Relaxed structures from a DFT study of NiF2 adsorbed on Ni-terminated δ-Ni2Si(100) (axes b < a < c)

They can include metastable forms and reference structures, such as a clean host or a free molecule. Learned potentials proposed many of the starting structures, and made any amorphous part.

A slab (F2Ni49Si24), relaxed in rev-vdW-DF2 with the first 32 atoms held:
75
Lattice="10.2355 0 0 -0.551 10.2207 0 0 0 22.5" pbc="T T F"
Ni 0.311 1.679 6
Ni 7.85 4.234 6
Ni 5.154 6.789 6
Ni 2.457 9.344 6
Ni 4.737 0.949 6.646
Ni 2.041 3.504 6.646
Ni 9.58 6.059 6.646
Ni 6.883 8.614 6.646
Si 9.008 0.055 6.872
Si 6.311 2.61 6.872
Si 3.615 5.165 6.872
Si 0.918 7.72 6.872
Si 2.542 1.332 7.232
Si -0.155 3.887 7.232
Si 7.384 6.443 7.232
Si 4.687 8.998 7.232
Ni 8.507 2.226 7.459
Ni 5.81 4.782 7.459
Ni 3.114 7.337 7.459
Ni 0.417 9.892 7.459
Ni 6.777 0.401 8.104
Ni 4.081 2.956 8.104
Ni 1.384 5.511 8.104
Ni 8.923 8.067 8.104
Ni 0.762 2.154 8.508
Ni 8.3 4.709 8.508
Ni 5.604 7.264 8.508
Ni 2.907 9.819 8.508
Ni 9.268 0.329 9.154
Ni 6.571 2.884 9.154
Ni 3.874 5.439 9.154
Ni 1.178 7.994 9.154
Si 2.292 3.783 9.303
Si 9.835 6.329 9.338
Si 7.148 8.88 9.303
Si 4.999 1.225 9.377
Si 8.727 2.461 9.78
Si 6.033 5.014 9.78
Si 3.338 7.588 9.778
Si 0.656 10.13 9.778
Ni 2.783 1.592 9.898
Ni 0.071 4.13 9.923
Ni 7.614 6.681 9.923
Ni 4.934 9.252 9.898
Ni 1.793 5.976 10.534
Ni 9.365 8.5 10.534
Ni 7.165 0.84 10.606
Ni 4.498 3.368 10.606
Ni 0.361 1.701 11.04
Ni 5.173 6.84 11.04
Ni 2.536 9.427 11.036
Ni 7.881 4.267 11.058
Ni 2.003 3.502 11.522
Ni 6.883 8.577 11.522
Ni 4.734 0.945 11.641
Ni 9.556 6.034 11.572
Si 3.537 5.149 12.137
Si 8.445 10.197 12.137
Si 2.507 1.348 12.195
Ni 8.508 2.198 12.193
Si 6.272 2.568 12.234
Ni 5.782 4.781 12.193
Ni 3.068 7.352 12.221
Si 4.705 8.964 12.195
Ni 0.435 9.847 12.221
Si -0.17 3.879 12.255
Si 7.377 6.427 12.255
Si 0.83 7.627 12.29
Ni 1.358 5.466 12.896
Ni 8.879 8.039 12.896
Ni 6.843 0.247 12.988
Ni 3.923 3.013 12.988
Ni 5.48 1.733 14.182
F 6.578 0.378 14.885
F 4.069 2.757 14.885

A slab (F2Ni49Si24), relaxed in rev-vdW-DF2 with the first 32 atoms held:
75
Lattice="10.2355 0 0 -0.551 10.2207 0 0 0 22.5" pbc="T T F"
Ni 0.311 1.679 6
Ni 7.85 4.234 6
Ni 5.154 6.789 6
Ni 2.457 9.344 6
Ni 4.737 0.949 6.646
Ni 2.041 3.504 6.646
Ni 9.58 6.059 6.646
Ni 6.883 8.614 6.646
Si 9.008 0.055 6.872
Si 6.311 2.61 6.872
Si 3.615 5.165 6.872
Si 0.918 7.72 6.872
Si 2.542 1.332 7.232
Si -0.155 3.887 7.232
Si 7.384 6.443 7.232
Si 4.687 8.998 7.232
Ni 8.507 2.226 7.459
Ni 5.81 4.782 7.459
Ni 3.114 7.337 7.459
Ni 0.417 9.892 7.459
Ni 6.777 0.401 8.104
Ni 4.081 2.956 8.104
Ni 1.384 5.511 8.104
Ni 8.923 8.067 8.104
Ni 0.762 2.154 8.508
Ni 8.3 4.709 8.508
Ni 5.604 7.264 8.508
Ni 2.907 9.819 8.508
Ni 9.268 0.329 9.154
Ni 6.571 2.884 9.154
Ni 3.874 5.439 9.154
Ni 1.178 7.994 9.154
Si 2.307 3.76 9.315
Si 9.822 6.314 9.293
Si 7.125 8.894 9.315
Si 4.995 1.221 9.352
Si 8.739 2.472 9.79
Si 6.043 5.027 9.79
Si 3.355 7.579 9.772
Si 0.646 10.146 9.772
Ni 2.778 1.583 9.941
Ni 0.089 4.128 9.908
Ni 7.612 6.699 9.908
Ni 4.925 9.247 9.941
Ni 7.192 0.865 10.541
Ni 4.521 3.396 10.541
Ni 1.843 5.901 10.567
Ni 9.287 8.546 10.567
Ni 2.515 9.406 11.011
Ni 0.355 1.684 11.074
Ni 7.911 4.298 11.053
Ni 5.156 6.833 11.074
Ni 9.571 6.049 11.531
Ni 4.724 0.935 11.591
Ni 2.027 3.496 11.555
Ni 6.876 8.6 11.555
Si 0.914 7.717 11.706
Si 8.961 0.018 12.173
Ni 8.483 2.228 12.227
Si -0.139 3.876 12.229
Ni 5.813 4.758 12.227
Si 3.581 5.116 12.173
Si 7.373 6.457 12.229
Si 2.535 1.327 12.277
Si 6.243 2.537 12.296
Ni 3.071 7.352 12.314
Si 4.683 8.99 12.277
Ni 0.434 9.851 12.315
Ni 6.768 0.365 12.895
Ni 4.045 2.945 12.895
Ni 1.397 5.469 12.976
Ni 8.883 8.077 12.976
Ni 0.912 7.71 13.873
F 1.348 6.058 14.79
F 9.474 8.058 14.789

A slab (F2Ni49Si24), relaxed in rev-vdW-DF2 with the first 32 atoms held:
75
Lattice="10.2355 0 0 -0.551 10.2207 0 0 0 22.5" pbc="T T F"
Ni 0.311 1.679 6
Ni 7.85 4.234 6
Ni 5.154 6.789 6
Ni 2.457 9.344 6
Ni 4.737 0.949 6.646
Ni 2.041 3.504 6.646
Ni 9.58 6.059 6.646
Ni 6.883 8.614 6.646
Si 9.008 0.055 6.872
Si 6.311 2.61 6.872
Si 3.615 5.165 6.872
Si 0.918 7.72 6.872
Si 2.542 1.332 7.232
Si -0.155 3.887 7.232
Si 7.384 6.443 7.232
Si 4.687 8.998 7.232
Ni 8.507 2.226 7.459
Ni 5.81 4.782 7.459
Ni 3.114 7.337 7.459
Ni 0.417 9.892 7.459
Ni 6.777 0.401 8.104
Ni 4.081 2.956 8.104
Ni 1.384 5.511 8.104
Ni 8.923 8.067 8.104
Ni 0.762 2.154 8.508
Ni 8.3 4.709 8.508
Ni 5.604 7.264 8.508
Ni 2.907 9.819 8.508
Ni 9.268 0.329 9.154
Ni 6.571 2.884 9.154
Ni 3.874 5.439 9.154
Ni 1.178 7.994 9.154
Si 7.137 8.883 9.213
Si 4.989 1.234 9.343
Si 2.3 3.778 9.347
Si 9.851 6.326 9.342
Si 8.724 2.467 9.79
Si 6.024 5.017 9.798
Si 3.337 7.563 9.798
Si 0.645 10.122 9.79
Ni 2.766 1.575 9.92
Ni 0.076 4.125 9.92
Ni 7.624 6.688 9.867
Ni 4.92 9.25 9.867
Ni 7.151 0.874 10.589
Ni 4.493 3.388 10.553
Ni 1.793 5.946 10.553
Ni 9.375 8.466 10.589
Ni 0.33 1.699 11.054
Ni 7.863 4.279 11.053
Ni 5.195 6.833 11.093
Ni 2.501 9.359 11.053
Ni 6.932 8.665 11.387
Ni 4.714 0.896 11.577
Ni 2.003 3.464 11.572
Ni 9.528 6.033 11.577
Si 8.982 0.027 12.13
Si 7.335 6.412 12.14
Si 4.66 8.947 12.14
Si 2.521 1.303 12.246
Ni 8.461 2.22 12.226
Si -0.183 3.865 12.246
Ni 0.413 9.846 12.226
Si 6.218 2.504 12.29
Ni 5.752 4.735 12.263
Si 3.511 5.056 12.306
Ni 3.07 7.276 12.262
Si 0.817 7.621 12.29
Ni 4.023 2.89 12.914
Ni 1.32 5.45 12.913
Ni 6.787 0.307 12.984
Ni 8.829 8.071 12.984
Ni 6.129 7.819 13.513
F 7.825 7.626 14.567
F 5.838 9.502 14.566

A slab (F2Ni49Si24), relaxed in rev-vdW-DF2 with the first 32 atoms held:
75
Lattice="10.2355 0 0 -0.551 10.2207 0 0 0 22.5" pbc="T T F"
Ni 0.311 1.679 6
Ni 7.85 4.234 6
Ni 5.154 6.789 6
Ni 2.457 9.344 6
Ni 4.737 0.949 6.646
Ni 2.041 3.504 6.646
Ni 9.58 6.059 6.646
Ni 6.883 8.614 6.646
Si 9.008 0.055 6.872
Si 6.311 2.61 6.872
Si 3.615 5.165 6.872
Si 0.918 7.72 6.872
Si 2.542 1.332 7.232
Si -0.155 3.887 7.232
Si 7.384 6.443 7.232
Si 4.687 8.998 7.232
Ni 8.507 2.226 7.459
Ni 5.81 4.782 7.459
Ni 3.114 7.337 7.459
Ni 0.417 9.892 7.459
Ni 6.777 0.401 8.104
Ni 4.081 2.956 8.104
Ni 1.384 5.511 8.104
Ni 8.923 8.067 8.104
Ni 0.762 2.154 8.508
Ni 8.3 4.709 8.508
Ni 5.604 7.264 8.508
Ni 2.907 9.819 8.508
Ni 9.268 0.329 9.154
Ni 6.571 2.884 9.154
Ni 3.874 5.439 9.154
Ni 1.178 7.994 9.154
Si 4.989 1.23 9.268
Si 9.843 6.333 9.336
Si 7.159 8.884 9.331
Si 2.298 3.785 9.354
Si 3.355 7.599 9.71
Si 8.74 2.459 9.795
Si 6.031 5.033 9.792
Si 0.644 10.126 9.8
Ni 2.76 1.581 9.923
Ni 0.094 4.147 9.927
Ni 7.616 6.681 9.918
Ni 4.937 9.253 9.85
Ni 4.481 3.405 10.534
Ni 9.331 8.513 10.547
Ni 7.204 0.805 10.601
Ni 1.904 6.048 10.642
Ni 0.366 1.709 11.057
Ni 7.864 4.242 11.058
Ni 5.038 6.81 11.095
Ni 2.469 9.267 11.067
Ni 4.71 0.946 11.459
Ni 2.021 3.489 11.592
Ni 9.539 6.007 11.552
Ni 6.864 8.559 11.559
Si 6.263 2.553 12.137
Si 4.703 8.924 12.074
Ni 8.489 2.161 12.229
Si -0.188 3.848 12.247
Ni 5.756 4.758 12.216
Si 7.35 6.4 12.249
Si 0.833 7.619 12.184
Si 2.517 1.312 12.264
Si 3.514 5.136 12.29
Ni 0.385 9.847 12.251
Si 8.342 10.162 12.325
Ni 3.067 7.36 12.716
Ni 4.061 2.911 12.883
Ni 1.287 5.452 12.94
Ni 8.885 7.983 12.901
Ni 6.62 0.366 13.005
Ni 3.234 9.976 13.438
F 2.849 8.309 14.417
F 5.387 0.331 14.528

A slab (F2Ni49Si24), relaxed in rev-vdW-DF2 with the first 32 atoms held:
75
Lattice="10.2355 0 0 -0.551 10.2207 0 0 0 22.5" pbc="T T F"
Ni 0.311 1.679 6
Ni 7.85 4.234 6
Ni 5.154 6.789 6
Ni 2.457 9.344 6
Ni 4.737 0.949 6.646
Ni 2.041 3.504 6.646
Ni 9.58 6.059 6.646
Ni 6.883 8.614 6.646
Si 9.008 0.055 6.872
Si 6.311 2.61 6.872
Si 3.615 5.165 6.872
Si 0.918 7.72 6.872
Si 2.542 1.332 7.232
Si -0.155 3.887 7.232
Si 7.384 6.443 7.232
Si 4.687 8.998 7.232
Ni 8.507 2.226 7.459
Ni 5.81 4.782 7.459
Ni 3.114 7.337 7.459
Ni 0.417 9.892 7.459
Ni 6.777 0.401 8.104
Ni 4.081 2.956 8.104
Ni 1.384 5.511 8.104
Ni 8.923 8.067 8.104
Ni 0.762 2.154 8.508
Ni 8.3 4.709 8.508
Ni 5.604 7.264 8.508
Ni 2.907 9.819 8.508
Ni 9.268 0.329 9.154
Ni 6.571 2.884 9.154
Ni 3.874 5.439 9.154
Ni 1.178 7.994 9.154
Si 4.997 1.217 9.338
Si 2.308 3.763 9.288
Si 9.831 6.347 9.325
Si 7.141 8.893 9.357
Si 8.749 2.445 9.806
Si 6.038 5.027 9.776
Si 3.322 7.582 9.799
Si 0.634 10.124 9.789
Ni 2.782 1.564 9.933
Ni 0.092 4.146 9.851
Ni 7.605 6.687 9.918
Ni 4.915 9.243 9.925
Ni 4.514 3.387 10.519
Ni 9.312 8.488 10.534
Ni 7.19 0.847 10.553
Ni 1.776 5.956 10.609
Ni 7.888 4.244 11.032
Ni 5.165 6.831 11.049
Ni 0.4 1.712 11.081
Ni 2.481 9.433 11.072
Ni 2.086 3.482 11.492
Ni 4.712 0.955 11.583
Ni 9.558 6.054 11.559
Ni 6.839 8.584 11.585
Si 9.983 3.918 12.08
Si 3.575 5.151 12.149
Ni 5.812 4.764 12.194
Si 7.37 6.426 12.248
Ni 3.066 7.344 12.227
Ni 0.339 9.823 12.187
Ni 8.518 2.154 12.262
Si 6.293 2.537 12.275
Si 0.834 7.603 12.324
Si 4.651 9.007 12.255
Si 8.351 10.164 12.339
Si 2.567 1.253 12.417
Ni 4.108 3.011 12.844
Ni 6.723 0.359 12.925
Ni 8.871 8.006 12.919
Ni 1.38 5.375 13.02
Ni 0.854 2.655 13.436
F 2.515 1.033 14.104
F 1.213 4.142 14.602

A slab (F2Ni49Si24), relaxed in rev-vdW-DF2 with the first 32 atoms held:
75
Lattice="10.2355 0 0 -0.551 10.2207 0 0 0 22.5" pbc="T T F"
Ni 0.311 1.679 6
Ni 7.85 4.234 6
Ni 5.154 6.789 6
Ni 2.457 9.344 6
Ni 4.737 0.949 6.646
Ni 2.041 3.504 6.646
Ni 9.58 6.059 6.646
Ni 6.883 8.614 6.646
Si 9.008 0.055 6.872
Si 6.311 2.61 6.872
Si 3.615 5.165 6.872
Si 0.918 7.72 6.872
Si 2.542 1.332 7.232
Si -0.155 3.887 7.232
Si 7.384 6.443 7.232
Si 4.687 8.998 7.232
Ni 8.507 2.226 7.459
Ni 5.81 4.782 7.459
Ni 3.114 7.337 7.459
Ni 0.417 9.892 7.459
Ni 6.777 0.401 8.104
Ni 4.081 2.956 8.104
Ni 1.384 5.511 8.104
Ni 8.923 8.067 8.104
Ni 0.762 2.154 8.508
Ni 8.3 4.709 8.508
Ni 5.604 7.264 8.508
Ni 2.907 9.819 8.508
Ni 9.268 0.329 9.154
Ni 6.571 2.884 9.154
Ni 3.874 5.439 9.154
Ni 1.178 7.994 9.154
Si 4.982 1.23 9.288
Si 2.295 3.778 9.339
Si 7.157 8.881 9.325
Si 9.844 6.332 9.357
Si 8.741 2.448 9.799
Si 6.044 5.022 9.776
Si 3.319 7.59 9.806
Si 0.637 10.121 9.789
Ni 2.76 1.585 9.933
Ni 0.078 4.128 9.925
Ni 7.616 6.676 9.918
Ni 4.932 9.258 9.851
Ni 4.487 3.412 10.518
Ni 9.323 8.477 10.534
Ni 7.199 0.816 10.609
Ni 1.807 5.947 10.553
Ni 7.891 4.248 11.049
Ni 5.161 6.827 11.032
Ni 0.398 1.708 11.073
Ni 2.485 9.435 11.08
Ni 4.713 0.992 11.493
Ni 2.049 3.478 11.583
Ni 9.552 6.014 11.585
Ni 6.88 8.593 11.559
Si 6.299 2.569 12.149
Si 4.723 8.9 12.079
Ni 8.517 2.179 12.227
Ni 5.793 4.782 12.194
Si 7.368 6.428 12.248
Ni 0.352 9.81 12.187
Si -0.144 3.852 12.255
Si 3.543 5.143 12.274
Ni 3.04 7.344 12.263
Si 0.812 7.609 12.338
Si 8.344 10.185 12.324
Si 2.463 1.352 12.417
Ni 4.133 2.987 12.844
Ni 1.345 5.455 12.925
Ni 8.865 8.012 12.919
Ni 6.641 0.39 13.022
Ni 3.402 9.935 13.435
F 2.25 1.285 14.105
F 5.416 0.158 14.602
